Relaxed structures: Fm-3m CaF2(110) on I4mm BaSrTi2O6(110) [perovskite (100)]

3 cells of CaF2(110) on 2 of BaSrTi2O6(110), with [001] along [1-11]; the film is strained by +3.0% and −2.9% in the plane and +0.5% along its normal. The learned potential PET-MAD placed the film on the substrate, for up to three pairs of terminations. DFT then relaxed up to 6 Å on each side of the interface, with the rest of the substrate held and the rest of the film rigid, and the same atoms of each slab alone.

The interface (10 Ba, 30 Ca, 60 F, 60 O, 10 Sr and 20 Ti atoms), relaxed in r2SCAN+rVV10:
190
Lattice="5.5915 0 0 -0.0577 11.1829 0 0 0 51.2" pbc="T T F"
Ba 2.768 2.816 6.845
Ba 2.739 8.408 6.845
O 2.719 0.034 6.856
O 5.54 2.867 6.856
O 2.69 5.625 6.856
O 5.511 8.458 6.856
Sr 0 0.008 7.13
Sr -0.028 5.6 7.13
Ti 2.793 0.007 8.753
O 4.146 1.434 8.764
O 1.347 1.451 8.781
Ti -0.013 2.805 8.752
O 1.335 4.23 8.796
O 4.117 4.235 8.778
Ti 2.765 5.598 8.753
O 1.318 7.042 8.781
O 4.118 7.025 8.764
Ti -0.042 8.396 8.752
O 1.307 9.822 8.796
O 4.088 9.827 8.778
Ba 5.572 0.024 10.81
O 2.752 0.059 10.783
Sr 2.778 2.807 10.806
O 5.513 2.838 10.783
Ba 5.543 5.615 10.81
O 2.723 5.651 10.783
Sr 2.749 8.399 10.806
O 5.485 8.43 10.783
O 1.331 1.457 12.739
O 4.134 1.45 12.734
Ti -0.013 2.795 12.739
O 1.324 4.246 12.744
O 4.112 4.253 12.739
Ti 2.768 5.59 12.739
O 1.302 7.048 12.739
O 4.105 7.042 12.734
Ti -0.042 8.386 12.739
O 1.295 9.837 12.744
O 4.084 9.844 12.739
Ti 2.739 11.182 12.739
O 2.739 0.049 14.711
Sr 5.584 0.007 14.711
Ba 2.758 2.819 14.711
O 5.528 2.852 14.711
O 2.711 5.64 14.711
Sr 5.556 5.599 14.711
Ba 2.729 8.411 14.711
O 5.499 8.443 14.711
O 1.331 1.457 16.683
O 4.134 1.45 16.688
Ti -0.013 2.795 16.683
O 1.324 4.246 16.678
O 4.112 4.253 16.683
Ti 2.768 5.59 16.683
O 1.302 7.048 16.683
O 4.105 7.042 16.688
Ti -0.042 8.386 16.683
O 1.295 9.837 16.678
O 4.084 9.844 16.683
Ti 2.739 11.182 16.683
Ba 5.568 0.024 18.655
O 2.747 0.056 18.655
Sr 2.774 2.803 18.655
O 5.521 2.845 18.655
O 2.718 5.647 18.655
Ba 5.539 5.615 18.655
Sr 2.745 8.394 18.655
O 5.492 8.436 18.655
Ti 2.836 0.022 20.626
O 1.307 1.442 20.626
O 4.094 1.436 20.641
Ti 0.032 2.804 20.601
O 1.297 4.208 20.608
O 4.097 4.232 20.62
Ti 2.825 5.606 20.623
O 4.094 7.028 20.633
O 1.282 7.055 20.61
Ti 0.015 8.423 20.59
O 1.291 9.82 20.585
O 4.06 9.848 20.624
O 2.646 5.607 22.538
O 5.544 2.816 22.617
Sr 0.03 5.581 22.59
Ba 2.742 8.447 22.6
O -0.042 8.531 22.578
O 2.641 0.018 22.67
Ba 2.75 2.808 22.662
Sr 0.06 0.027 22.787
O 4.143 7.007 24.291
O 4.116 4.318 24.437
O 1.24 6.96 24.439
Ti 0.002 8.305 24.427
O 4.098 1.409 24.527
Ti -0.011 2.867 24.498
Ti 2.917 5.664 24.454
O 1.252 4.279 24.58
O 4.082 9.828 24.551
Ti 2.903 11.176 24.585
O 1.228 1.515 24.74
O 1.236 9.715 24.75
F 2.822 6.11 26.399
Ca 0.705 5.367 26.535
F 5.218 3.227 26.555
F 5.46 7.7 26.641
F 2.692 11.176 26.671
Ca 1.243 9.427 27.022
Ca 1.276 1.744 27.09
F 5.512 11.119 27.184
F 2.142 3.726 27.372
F 5.4 5.455 28.607
F 2.737 9.15 28.661
Ca 3.89 3.653 28.784
Ca 4.096 7.316 28.831
F 2.664 1.625 28.903
F 5.424 1.866 28.937
F 5.511 9.161 28.927
Ca 4.082 11.082 28.87
F 2.718 5.616 29.064
F 5.413 7.287 30.75
Ca 1.232 1.778 30.794
F 2.629 3.588 30.779
F 5.393 3.693 30.774
Ca 1.259 5.479 30.762
F 2.663 7.451 30.805
Ca 1.222 9.198 30.827
F 2.625 11.014 30.77
F 5.402 11.073 30.79
F 2.633 1.759 32.71
F 5.46 1.763 32.71
Ca 4.037 3.625 32.71
F 2.614 5.486 32.71
F 5.441 5.49 32.71
Ca 4.018 7.353 32.71
F 2.595 9.214 32.71
F 5.422 9.218 32.71
Ca 3.999 11.081 32.71
Ca 1.251 1.761 34.639
F 2.655 3.627 34.639
F 5.419 3.623 34.639
Ca 1.232 5.489 34.639
F 2.636 7.354 34.639
F 5.4 7.35 34.639
Ca 1.213 9.217 34.639
F 2.616 11.082 34.639
F 5.381 11.078 34.639
F 2.633 1.759 36.568
F 5.46 1.763 36.568
Ca 4.037 3.625 36.568
F 2.614 5.486 36.568
F 5.441 5.49 36.568
Ca 4.018 7.353 36.568
F 2.595 9.214 36.568
F 5.422 9.218 36.568
Ca 3.999 11.081 36.568
Ca 1.251 1.761 38.497
F 2.655 3.627 38.496
F 5.419 3.623 38.497
Ca 1.232 5.489 38.497
F 2.636 7.354 38.496
F 5.4 7.35 38.497
Ca 1.213 9.217 38.497
F 2.616 11.082 38.496
F 5.381 11.078 38.497
F 2.634 1.757 40.436
F 5.462 1.762 40.436
Ca 4.038 3.624 40.4
F 2.615 5.485 40.436
F 5.443 5.49 40.436
Ca 4.019 7.352 40.4
F 2.596 9.213 40.436
F 5.424 9.218 40.436
Ca 3.999 11.08 40.4
F 2.643 3.624 42.331
F 5.427 3.622 42.33
F 5.408 7.349 42.33
F 2.623 7.351 42.331
F 2.604 11.079 42.331
F 5.389 11.077 42.33
Ca 1.25 1.759 42.449
Ca 1.231 5.487 42.449
Ca 1.211 9.214 42.449
Ca 4.037 3.623 44.102
Ca 4.017 7.35 44.102
Ca 3.998 11.078 44.102
F 2.724 1.753 44.31
F 5.369 1.764 44.305
F 2.705 5.481 44.31
F 5.35 5.491 44.305
F 2.685 9.209 44.31
F 5.331 9.219 44.305

The strained slab of Fm-3m CaF2(110) alone (30 Ca and 60 F atoms), relaxed in r2SCAN+rVV10:
90
Lattice="5.5915 0 0 -0.0577 11.1829 0 0 0 30.72" pbc="T T F"
F 2.557 3.629 6.676
F 5.494 3.621 6.675
F 5.475 7.349 6.675
F 2.538 7.357 6.676
F 2.518 11.084 6.676
F 5.455 11.076 6.675
Ca 1.239 1.761 6.862
Ca 1.22 5.489 6.862
Ca 1.201 9.216 6.862
Ca 4.025 3.625 8.527
Ca 4.006 7.353 8.527
Ca 3.987 11.081 8.527
F 2.632 1.76 8.639
F 5.438 1.763 8.639
F 2.613 5.487 8.639
F 5.418 5.491 8.639
F 2.594 9.215 8.639
F 5.399 9.218 8.639
F 2.642 3.628 10.534
F 5.408 3.624 10.533
F 2.623 7.356 10.534
F 5.389 7.351 10.533
F 2.603 11.084 10.534
F 5.37 11.079 10.533
Ca 1.239 1.762 10.57
Ca 1.22 5.49 10.57
Ca 1.201 9.218 10.57
F 2.621 1.761 12.466
F 5.448 1.765 12.466
Ca 4.025 3.627 12.466
F 2.601 5.488 12.466
F 5.429 5.493 12.466
Ca 4.006 7.355 12.466
F 2.582 9.216 12.466
F 5.41 9.22 12.466
Ca 3.987 11.083 12.466
Ca 1.239 1.764 14.395
F 2.643 3.629 14.395
F 5.407 3.625 14.395
Ca 1.22 5.491 14.395
F 2.623 7.356 14.395
F 5.388 7.352 14.395
Ca 1.2 9.219 14.395
F 2.604 11.084 14.395
F 5.368 11.08 14.395
F 2.621 1.761 16.324
F 5.448 1.765 16.324
Ca 4.025 3.627 16.324
F 2.601 5.488 16.324
F 5.429 5.493 16.324
Ca 4.006 7.355 16.324
F 2.582 9.216 16.324
F 5.41 9.22 16.324
Ca 3.987 11.083 16.324
Ca 1.239 1.764 18.253
F 2.643 3.629 18.253
F 5.407 3.625 18.253
Ca 1.22 5.491 18.253
F 2.623 7.356 18.253
F 5.388 7.352 18.253
Ca 1.2 9.219 18.253
F 2.604 11.084 18.253
F 5.368 11.08 18.253
F 2.622 1.759 20.192
F 5.45 1.764 20.192
Ca 4.026 3.627 20.156
F 2.603 5.487 20.192
F 5.431 5.492 20.192
Ca 4.006 7.354 20.156
F 2.583 9.215 20.192
F 5.412 9.22 20.192
Ca 3.987 11.082 20.156
F 2.63 3.626 22.087
F 5.415 3.624 22.086
F 2.611 7.354 22.087
F 5.396 7.351 22.086
F 2.592 11.081 22.087
F 5.377 11.079 22.086
Ca 1.238 1.761 22.205
Ca 1.218 5.489 22.205
Ca 1.199 9.217 22.205
Ca 4.024 3.625 23.858
Ca 4.005 7.352 23.858
Ca 3.986 11.08 23.858
F 2.712 1.755 24.066
F 5.357 1.766 24.061
F 2.692 5.483 24.066
F 5.338 5.494 24.061
F 2.673 9.211 24.066
F 5.319 9.221 24.061

The interface (10 Ba, 30 Ca, 60 F, 60 O, 10 Sr and 20 Ti atoms), relaxed in r2SCAN+rVV10:
190
Lattice="5.5915 0 0 -0.0577 11.1829 0 0 0 51.2" pbc="T T F"
O 4.052 1.434 6.808
O 1.283 1.476 6.814
O 1.266 4.208 6.802
O 4.03 4.243 6.82
O 4.023 7.026 6.808
O 1.254 7.067 6.814
O 1.237 9.8 6.802
O 4.001 9.834 6.82
Ti 2.86 0.03 6.921
Ti 0.057 2.826 6.918
Ti 2.831 5.622 6.921
Ti 0.028 8.417 6.918
Sr 2.8 2.828 8.642
Sr 2.772 8.42 8.642
Ba 5.584 0.033 8.721
Ba 5.555 5.625 8.721
O 2.732 0.042 8.779
O 5.501 2.837 8.778
O 2.703 5.633 8.779
O 5.472 8.428 8.778
O 4.104 1.436 10.745
O 4.075 7.027 10.745
Ti 2.846 0.019 10.772
O 1.296 1.448 10.762
Ti 0.034 2.813 10.771
O 1.292 4.233 10.76
O 4.089 4.256 10.751
Ti 2.817 5.61 10.772
O 1.267 7.039 10.762
Ti 0.005 8.404 10.771
O 1.263 9.825 10.76
O 4.06 9.847 10.751
O 2.739 0.049 12.717
Sr 5.584 0.007 12.717
Ba 2.758 2.819 12.717
O 5.528 2.852 12.717
O 2.711 5.64 12.717
Sr 5.556 5.599 12.717
Ba 2.729 8.411 12.717
O 5.499 8.443 12.717
O 1.331 1.457 14.688
O 4.134 1.45 14.694
Ti -0.013 2.795 14.688
O 1.324 4.246 14.683
O 4.112 4.253 14.688
Ti 2.768 5.59 14.688
O 1.302 7.048 14.688
O 4.105 7.042 14.694
Ti -0.042 8.386 14.688
O 1.295 9.837 14.683
O 4.084 9.844 14.688
Ti 2.739 11.182 14.688
Ba 5.568 0.024 16.66
O 2.747 0.056 16.66
Sr 2.774 2.803 16.66
O 5.521 2.845 16.66
O 2.718 5.647 16.66
Ba 5.539 5.615 16.66
Sr 2.745 8.394 16.66
O 5.492 8.436 16.66
O 1.331 1.457 18.632
O 4.134 1.45 18.627
Ti -0.013 2.795 18.632
O 1.324 4.246 18.637
O 4.112 4.253 18.632
Ti 2.768 5.59 18.632
O 1.302 7.048 18.632
O 4.105 7.042 18.627
Ti -0.042 8.386 18.632
O 1.295 9.837 18.637
O 4.084 9.844 18.632
Ti 2.739 11.182 18.632
Ba 2.757 2.821 20.545
O 5.532 2.852 20.544
O 2.727 0.021 20.615
Sr 5.586 0.028 20.589
Sr 5.56 5.594 20.586
O 2.699 5.654 20.612
Ba 2.733 8.416 20.576
O 5.507 8.441 20.617
O 1.347 1.424 22.547
O 4.147 1.421 22.508
O 1.34 4.245 22.547
O 4.132 4.256 22.512
Ti 2.805 0.081 22.6
Ti -0.009 2.816 22.608
Ti 2.78 5.561 22.592
O 4.093 7.006 22.624
O 4.078 9.857 22.633
O 1.328 7.026 22.676
Ti -0.035 8.41 22.656
O 1.324 9.827 22.685
Sr 2.783 2.833 24.249
Sr 2.773 8.41 24.177
O 5.477 2.838 24.398
O 5.405 8.425 24.501
O 2.788 0.295 24.648
O 2.762 5.388 24.648
Ba 5.56 5.655 24.628
Ba 5.531 11.181 24.632
F 1.513 2.837 26.808
F 4.081 2.849 26.889
Ca 2.811 0.872 26.982
Ca 2.786 4.813 26.981
F 1.407 6.681 27.022
F 4.169 6.659 27.045
F 1.391 10.182 27.03
F 4.154 10.216 27.04
Ca 2.798 8.434 27.407
Ca -0.001 2.843 28.713
F 1.417 0.987 28.859
F 4.207 0.971 28.879
F 1.395 4.704 28.857
F 4.184 4.71 28.88
Ca -0.004 6.551 28.923
Ca -0.021 10.319 28.924
F 1.376 8.435 29.087
F 4.206 8.434 29.089
Ca 2.818 1.01 30.836
F 1.387 2.84 30.808
F 4.23 2.845 30.812
Ca 2.799 4.676 30.835
F 1.385 6.535 30.862
F 4.194 6.545 30.868
F 1.366 10.328 30.862
F 4.174 10.328 30.868
Ca 2.781 8.434 30.951
F 1.434 0.981 32.779
F 4.199 0.977 32.779
Ca 0.012 2.843 32.78
F 1.415 4.709 32.779
F 4.179 4.704 32.779
Ca -0.008 6.571 32.78
F 1.396 8.436 32.779
F 4.16 8.432 32.779
Ca -0.027 10.299 32.78
Ca 2.817 0.98 34.709
F 1.393 2.841 34.708
F 4.221 2.845 34.708
Ca 2.798 4.707 34.709
F 1.374 6.568 34.708
F 4.202 6.572 34.708
Ca 2.779 8.435 34.709
F 1.355 10.296 34.708
F 4.182 10.3 34.708
F 1.434 0.981 36.637
F 4.199 0.977 36.637
Ca 0.012 2.843 36.638
F 1.415 4.709 36.637
F 4.179 4.704 36.637
Ca -0.008 6.571 36.638
F 1.396 8.436 36.637
F 4.16 8.432 36.637
Ca -0.027 10.299 36.638
Ca 2.817 0.98 38.567
F 1.393 2.841 38.566
F 4.221 2.845 38.566
Ca 2.798 4.707 38.567
F 1.374 6.568 38.566
F 4.202 6.572 38.566
Ca 2.779 8.435 38.567
F 1.355 10.296 38.566
F 4.182 10.3 38.566
F 1.437 0.981 40.505
F 4.2 0.976 40.506
Ca 0.012 2.843 40.469
F 1.417 4.708 40.505
F 4.181 4.703 40.506
Ca -0.007 6.57 40.469
F 1.398 8.436 40.505
F 4.162 8.431 40.506
Ca -0.026 10.298 40.469
F 1.401 2.84 42.4
F 4.208 2.842 42.401
F 1.382 6.567 42.4
F 4.189 6.57 42.401
F 1.363 10.295 42.4
F 4.17 10.297 42.401
Ca 2.816 0.977 42.518
Ca 2.796 4.705 42.518
Ca 2.777 8.433 42.518
Ca 0.011 2.841 44.171
Ca -0.009 6.568 44.171
Ca -0.028 10.296 44.171
F 1.343 0.982 44.374
F 4.289 0.971 44.38
F 1.324 4.71 44.374
F 4.27 4.699 44.38
F 1.305 8.437 44.374
F 4.251 8.427 44.38
